Relaxed point defects in BiSbO4 (Pnna)

Each is one defect in a periodic cell, named by the atoms that it adds and removes. Nearby atoms may have rearranged, and its site needn't be the most stable one. Unless it was free, the lattice is the bulk crystal's, which may come from another functional.

Sb in place of one O atom (Bi16O63Sb17, charge -2, atomic moments summing to 0.8 μB), loosely relaxed in r2SCAN:
96
Lattice="11.2003 0 0 5.6002 0 -9.7818 0 11.7939 0" pbc="T T T"
O 9.382 2.266 -9.712
O 10.375 9.518 -9.681
O 15.973 9.517 -9.711
O 14.902 2.294 -9.615
O 13.541 4.764 -9.376
O 6.061 6.962 -9.374
O 11.716 7.032 -9.368
O 7.944 4.723 -9.333
Bi 10.271 0.144 -8.983
Sb 13.313 2.973 -8.595
Bi 9.841 5.832 -8.633
Bi 15.429 5.813 -8.63
Sb 7.663 2.947 -8.477
Sb 6.217 8.718 -8.54
Sb 11.865 8.809 -8.541
Bi 15.398 0.045 -8.436
Sb 7.575 11.782 -7.875
O 13.426 1.127 -7.849
O 11.74 10.582 -7.727
O 11.802 3.715 -7.553
O 6.03 10.378 -7.552
O 6.043 3.922 -7.523
O 7.652 7.964 -7.366
O 13.297 8.11 -7.368
O 4.838 7.988 -7.273
O 10.517 8.013 -7.278
O 14.517 3.726 -7.191
O 9.084 3.849 -7.176
O 8.981 10.446 -7.133
O 10.654 1.179 -6.955
O 5.043 1.267 -6.926
O 14.511 10.675 -6.826
Bi 12.538 0.013 -6.178
Sb 4.872 3.043 -6.164
Sb 10.538 3.001 -6.168
Sb 9.046 8.804 -6.154
Bi 12.639 5.916 -6.086
Sb 14.665 8.839 -6.102
Bi 6.998 5.911 -6.039
O 5.084 4.801 -5.303
O 10.804 4.792 -5.349
O 3.25 7.063 -5.278
O 8.88 7.05 -5.287
Bi 6.838 0.12 -5.169
O 12.114 2.308 -5.125
O 6.553 2.436 -5.146
O 13.175 9.566 -4.956
O 7.532 9.508 -4.939
O 10.362 9.549 -4.856
O 3.693 2.283 -4.763
O 9.333 2.361 -4.738
O 4.736 9.486 -4.746
O 13.531 4.786 -4.465
O 11.7 7.065 -4.492
O 7.964 4.833 -4.416
O 6.061 7.021 -4.412
Bi 9.774 11.763 -3.758
Sb 7.758 3.045 -3.682
Sb 13.312 2.984 -3.709
Bi 4.181 5.911 -3.69
Bi 9.882 5.913 -3.74
Sb 11.86 8.847 -3.674
Sb 6.241 8.802 -3.608
Bi 4.125 11.742 -3.636
O 7.808 1.202 -2.998
O 2.225 1.186 -2.937
O 11.669 10.626 -2.916
O 6.051 10.573 -2.762
O 11.785 3.703 -2.663
O 6.218 3.744 -2.649
O 2.077 8.121 -2.483
O 7.67 8.071 -2.456
O 3.416 3.716 -2.373
O 10.472 8.09 -2.434
O 8.998 3.719 -2.297
O 4.861 8.078 -2.348
O 5.127 1.176 -2.13
O 8.887 10.597 -2.113
O 10.551 1.128 -2.026
O 3.296 10.678 -1.864
Bi 7.043 0.023 -1.257
Bi 1.294 0.075 -1.316
Sb 4.942 2.982 -1.32
Sb 10.508 2.951 -1.284
Bi 1.444 5.826 -1.161
Bi 7.046 5.922 -1.191
Sb 3.427 8.836 -1.179
Sb 9.067 8.839 -1.231
O 5.134 4.791 -0.534
O 10.72 4.765 -0.521
O 3.257 7.03 -0.406
O 8.893 7.044 -0.427
O 0.872 2.317 -0.298
O 6.553 2.34 -0.265
O 7.581 9.562 -0.065
O 1.922 9.48 -0.019

Sb in place of one Bi atom (Bi15O64Sb17, charge +2), loosely relaxed in r2SCAN:
96
Lattice="11.2003 0 0 5.6002 0 -9.7818 0 11.7939 0" pbc="T T T"
O 6.372 2.223 -9.764
O 11.958 2.214 -9.777
O 14.766 2.182 -9.779
O 7.627 9.571 -9.765
O 10.434 9.608 -9.78
O 13.243 9.582 -9.777
O 9.169 2.195 -9.744
O 16.03 9.597 -9.744
O 13.535 4.735 -9.357
O 11.67 7.056 -9.353
O 7.923 4.768 -9.344
O 6.076 7.027 -9.345
Sb 13.355 2.935 -8.563
Sb 7.744 2.981 -8.573
Bi 9.81 5.896 -8.631
Bi 15.392 5.893 -8.632
Sb 6.256 8.812 -8.574
Sb 11.846 8.86 -8.564
Bi 9.873 0.065 -8.535
Bi 15.328 11.736 -8.534
O 13.548 1.13 -7.756
O 11.652 10.665 -7.758
O 7.901 1.15 -7.718
O 6.101 10.646 -7.728
O 14.837 3.594 -7.361
O 9.182 3.652 -7.359
O 4.82 8.143 -7.356
O 10.363 8.199 -7.365
O 6.4 3.621 -7.282
O 12.002 3.686 -7.33
O 13.195 8.111 -7.325
O 7.599 8.172 -7.281
O 5.223 0.986 -6.863
O 10.742 1.167 -6.91
O 14.459 10.627 -6.913
O 8.781 10.801 -6.874
Sb 7.002 11.786 -6.441
Bi 12.602 0 -6.147
Sb 4.982 2.876 -6.111
Sb 10.57 2.97 -6.118
Bi 12.601 5.898 -6.059
Sb 14.631 8.825 -6.118
Sb 9.021 8.918 -6.114
Bi 6.999 5.899 -6.031
O 10.703 4.785 -5.354
O 3.296 7.011 -5.352
O 5.215 4.634 -5.245
O 8.783 7.168 -5.237
O 6.547 1.901 -5.014
O 7.447 9.91 -5.024
O 12.029 2.24 -4.943
O 13.176 9.558 -4.937
O 3.657 2.194 -4.841
O 9.257 2.232 -4.841
O 4.745 9.567 -4.843
O 10.346 9.6 -4.845
O 7.938 4.712 -4.485
O 13.544 4.736 -4.47
O 6.062 7.088 -4.488
O 11.656 7.061 -4.473
Sb 2.147 2.949 -3.661
Sb 7.802 2.912 -3.664
Bi 4.207 5.869 -3.735
Bi 9.795 5.925 -3.734
Sb 11.853 8.847 -3.66
Sb 6.196 8.886 -3.663
Bi 9.807 0.016 -3.597
Bi 4.192 11.783 -3.595
O 2.319 1.146 -2.891
O 11.678 10.649 -2.889
O 7.959 1.145 -2.834
O 6.039 10.65 -2.83
O 6.334 3.608 -2.532
O 7.661 8.186 -2.531
O 3.549 3.677 -2.426
O 9.155 3.695 -2.421
O 11.962 3.672 -2.443
O 2.034 8.119 -2.439
O 4.841 8.1 -2.426
O 10.449 8.117 -2.428
O 5.101 1.125 -1.977
O 10.741 1.154 -2.006
O 3.257 10.636 -2.011
O 8.898 10.667 -1.982
Bi 7.003 0 -1.272
Bi 1.402 11.792 -1.296
Sb 4.94 2.935 -1.231
Sb 10.541 2.947 -1.217
Bi 1.4 5.896 -1.176
Bi 7 5.897 -1.156
Sb 3.459 8.845 -1.217
Sb 9.06 8.858 -1.231
O 5.135 4.738 -0.451
O 8.866 7.055 -0.452
O 10.735 4.74 -0.416
O 3.266 7.051 -0.417

Sb in place of one Bi atom (Bi15O64Sb17, charge +1, atomic moments summing to 0.8 μB), loosely relaxed in r2SCAN:
96
Lattice="11.2003 0 0 5.6002 0 -9.7818 0 11.7939 0" pbc="T T T"
O 14.77 2.202 -9.765
O 10.431 9.591 -9.765
O 9.166 2.204 -9.746
O 16.034 9.589 -9.744
O 7.923 4.761 -9.356
O 6.077 7.033 -9.356
O 13.53 4.744 -9.344
O 11.673 7.05 -9.341
Sb 13.34 2.944 -8.558
Sb 7.73 2.973 -8.574
Bi 9.799 5.902 -8.626
Bi 15.402 5.889 -8.625
Sb 6.269 8.821 -8.574
Sb 11.86 8.851 -8.556
Bi 9.852 0.022 -8.52
Bi 15.347 11.778 -8.519
O 7.895 1.138 -7.755
O 13.533 1.139 -7.757
O 6.105 10.657 -7.757
O 11.666 10.657 -7.758
O 14.795 3.629 -7.346
O 6.366 3.655 -7.324
O 9.156 3.655 -7.346
O 11.971 3.678 -7.333
O 4.845 8.141 -7.342
O 7.634 8.137 -7.324
O 13.228 8.118 -7.329
O 10.405 8.166 -7.346
O 5.209 1.069 -6.894
O 10.719 1.149 -6.897
O 14.482 10.645 -6.898
O 8.79 10.724 -6.898
Sb 7.001 11.791 -6.427
Bi 12.602 -0.001 -6.147
Sb 4.964 2.92 -6.105
Sb 10.546 2.958 -6.114
Bi 12.6 5.898 -6.053
Sb 14.655 8.838 -6.111
Sb 9.037 8.875 -6.106
Bi 6.999 5.898 -6.041
O 5.16 4.704 -5.289
O 10.709 4.767 -5.343
O 3.29 7.028 -5.34
O 8.838 7.093 -5.286
O 7.557 9.668 -4.951
O 6.44 2.129 -4.945
O 3.612 2.208 -4.865
O 12.001 2.231 -4.933
O 10.389 9.585 -4.865
O 13.2 9.566 -4.93
O 9.215 2.239 -4.842
O 4.785 9.557 -4.839
O 7.926 4.741 -4.463
O 13.531 4.742 -4.464
O 6.073 7.056 -4.464
O 11.669 7.055 -4.465
Sb 2.141 2.946 -3.67
Sb 7.756 2.941 -3.662
Bi 4.202 5.887 -3.731
Bi 9.799 5.906 -3.731
Sb 11.859 8.85 -3.667
Sb 6.245 8.854 -3.66
Bi 9.78 0.015 -3.609
Bi 4.219 11.783 -3.609
O 2.322 1.141 -2.9
O 7.93 1.155 -2.853
O 6.07 10.641 -2.853
O 11.676 10.654 -2.9
O 6.337 3.656 -2.476
O 11.952 3.671 -2.452
O 7.661 8.138 -2.474
O 3.544 3.672 -2.431
O 9.142 3.693 -2.423
O 2.046 8.122 -2.449
O 4.858 8.102 -2.422
O 10.455 8.122 -2.43
O 5.109 1.136 -1.988
O 10.722 1.152 -2.016
O 3.278 10.64 -2.019
O 8.892 10.657 -1.991
Bi 1.402 -0.001 -1.312
Bi 7.003 -0.001 -1.277
Sb 4.932 2.943 -1.222
Sb 10.533 2.947 -1.225
Bi 1.399 5.897 -1.178
Bi 6.999 5.898 -1.152
Sb 3.467 8.846 -1.224
Sb 9.068 8.851 -1.221
O 5.124 4.743 -0.432
O 10.729 4.743 -0.427
O 8.876 7.05 -0.432
O 3.271 7.05 -0.428
O 0.771 2.221 -0.007
O 6.362 2.22 -0.003
O 2.029 9.574 -0.007
O 7.638 9.575 -0.002
